Relaxed structures from a DFT study of atomic Pt adsorbed on Pt(111)

They can include metastable forms and reference structures, such as a clean host or a free molecule. Learned potentials proposed many of the starting structures, and made any amorphous part.

A slab (Pt77), relaxed in rev-vdW-DF2 with the first 38 atoms held:
77
Lattice="12.1874 0 0 -6.0937 10.5546 0 0 0 22.5" pbc="T T F"
Pt 0 0 6
Pt 4.811 0.555 6
Pt 9.622 1.111 6
Pt 2.245 1.667 6
Pt 7.056 2.222 6
Pt -0.321 2.777 6
Pt 4.49 3.333 6
Pt 9.301 3.889 6
Pt 1.924 4.444 6
Pt 6.735 5 6
Pt -0.641 5.555 6
Pt 4.169 6.111 6
Pt -3.207 6.666 6
Pt 1.604 7.222 6
Pt 6.414 7.777 6
Pt -0.962 8.333 6
Pt 3.849 8.888 6
Pt -3.528 9.444 6
Pt 1.283 9.999 6
Pt 3.207 0.37 8.283
Pt 8.018 0.926 8.283
Pt 0.641 1.481 8.283
Pt 5.452 2.037 8.283
Pt 10.263 2.592 8.283
Pt 2.886 3.148 8.283
Pt 7.697 3.703 8.283
Pt 0.321 4.259 8.283
Pt 5.132 4.814 8.283
Pt -2.245 5.37 8.283
Pt 2.566 5.925 8.283
Pt 7.377 6.481 8.283
Pt 0 7.036 8.283
Pt 4.811 7.592 8.283
Pt -2.566 8.147 8.283
Pt 2.245 8.703 8.283
Pt -5.132 9.258 8.283
Pt -0.321 9.814 8.283
Pt 4.49 10.369 8.283
Pt 1.611 0.188 10.534
Pt 6.416 0.734 10.542
Pt 11.224 1.293 10.533
Pt 3.849 1.852 10.534
Pt 8.662 2.403 10.534
Pt 1.282 2.967 10.541
Pt 6.094 3.519 10.537
Pt 3.528 4.633 10.542
Pt 8.347 5.185 10.542
Pt 5.779 6.298 10.533
Pt -4.158 7.962 10.541
Pt 5.458 9.068 10.534
Pt 2.886 10.176 10.542
Pt -1.276 4.083 10.562
Pt 0.96 5.748 10.563
Pt -1.59 6.851 10.563
Pt 3.199 7.404 10.561
Pt 0.642 8.508 10.564
Pt -1.913 9.619 10.56
Pt 0.01 0.005 12.83
Pt 4.807 0.618 12.841
Pt 9.624 1.107 12.837
Pt 2.252 1.684 12.84
Pt 7.062 2.233 12.833
Pt -0.313 2.731 12.838
Pt 4.497 3.343 12.836
Pt 9.268 3.862 12.839
Pt 1.935 4.449 12.831
Pt 6.741 5.008 12.833
Pt 4.231 6.103 12.841
Pt -3.201 6.672 12.832
Pt 6.436 7.786 12.839
Pt 3.901 8.917 12.843
Pt -3.562 9.478 12.842
Pt 1.291 10.011 12.831
Pt -0.689 5.426 12.853
Pt 1.755 7.243 12.854
Pt -1.04 8.459 12.852
Pt 0.001 7.042 14.708

A slab (Pt77), relaxed in rev-vdW-DF2 with the first 38 atoms held:
77
Lattice="12.1874 0 0 -6.0937 10.5546 0 0 0 22.5" pbc="T T F"
Pt 0 0 6
Pt 4.811 0.555 6
Pt 9.622 1.111 6
Pt 2.245 1.667 6
Pt 7.056 2.222 6
Pt -0.321 2.777 6
Pt 4.49 3.333 6
Pt 9.301 3.889 6
Pt 1.924 4.444 6
Pt 6.735 5 6
Pt -0.641 5.555 6
Pt 4.169 6.111 6
Pt -3.207 6.666 6
Pt 1.604 7.222 6
Pt 6.414 7.777 6
Pt -0.962 8.333 6
Pt 3.849 8.888 6
Pt -3.528 9.444 6
Pt 1.283 9.999 6
Pt 3.207 0.37 8.283
Pt 8.018 0.926 8.283
Pt 0.641 1.481 8.283
Pt 5.452 2.037 8.283
Pt 10.263 2.592 8.283
Pt 2.886 3.148 8.283
Pt 7.697 3.703 8.283
Pt 0.321 4.259 8.283
Pt 5.132 4.814 8.283
Pt -2.245 5.37 8.283
Pt 2.566 5.925 8.283
Pt 7.377 6.481 8.283
Pt 0 7.036 8.283
Pt 4.811 7.592 8.283
Pt -2.566 8.147 8.283
Pt 2.245 8.703 8.283
Pt -5.132 9.258 8.283
Pt -0.321 9.814 8.283
Pt 4.49 10.369 8.283
Pt 1.607 0.184 10.538
Pt 11.23 1.295 10.538
Pt 3.855 1.845 10.538
Pt 8.667 2.413 10.543
Pt 1.287 2.959 10.538
Pt 6.097 3.518 10.538
Pt -1.277 4.078 10.539
Pt 3.534 4.622 10.542
Pt 8.342 5.185 10.539
Pt 5.776 6.295 10.537
Pt -4.174 7.963 10.543
Pt 5.45 9.073 10.539
Pt 6.425 0.741 10.55
Pt 0.974 5.739 10.551
Pt -1.604 6.857 10.55
Pt 3.207 7.399 10.55
Pt 0.646 8.518 10.568
Pt -1.924 9.62 10.552
Pt 2.885 10.191 10.551
Pt 0.01 0.01 12.838
Pt 4.812 0.573 12.835
Pt 9.659 1.142 12.836
Pt 2.253 1.671 12.839
Pt 7.065 2.268 12.838
Pt -0.309 2.783 12.835
Pt 4.502 3.334 12.839
Pt 9.313 3.908 12.839
Pt 1.941 4.412 12.837
Pt 6.743 5.011 12.838
Pt -0.636 5.55 12.834
Pt 4.206 6.1 12.837
Pt -3.229 6.662 12.838
Pt 1.662 7.151 12.845
Pt 6.414 7.784 12.84
Pt -1.039 8.329 12.846
Pt 3.868 8.899 12.834
Pt -3.555 9.464 12.839
Pt 1.325 10.095 12.845
Pt 0.66 8.525 14.775
